Relaxed surfaces of In3Hf6N4 (P-6m2)

Miller indices refer to the conventional cell with roughly a = 3.2 Å, c = 23.3 Å. A slab's termination, or an adsorbate's site, needn't be the most stable one. Unless it was free, the lattice is the bulk crystal's, which may come from another functional.

A (0001) slab (6 Hf, 3 In and 4 N atoms), relaxed in r2SCAN:
13
Lattice="3.2055 0 0 -1.6028 2.7761 0 0 0 35.2789" pbc="T T F"
In 0 0 7.465
Hf 1.603 0.925 9.933
N 0 1.851 11.209
Hf 0 0 12.577
N 0 1.851 13.956
Hf 1.603 0.925 15.179
In 0 0 17.639
Hf 1.603 0.925 20.1
N 0 1.851 21.323
Hf 0 0 22.702
N 0 1.851 24.07
Hf 1.603 0.925 25.346
In 0 0 27.813
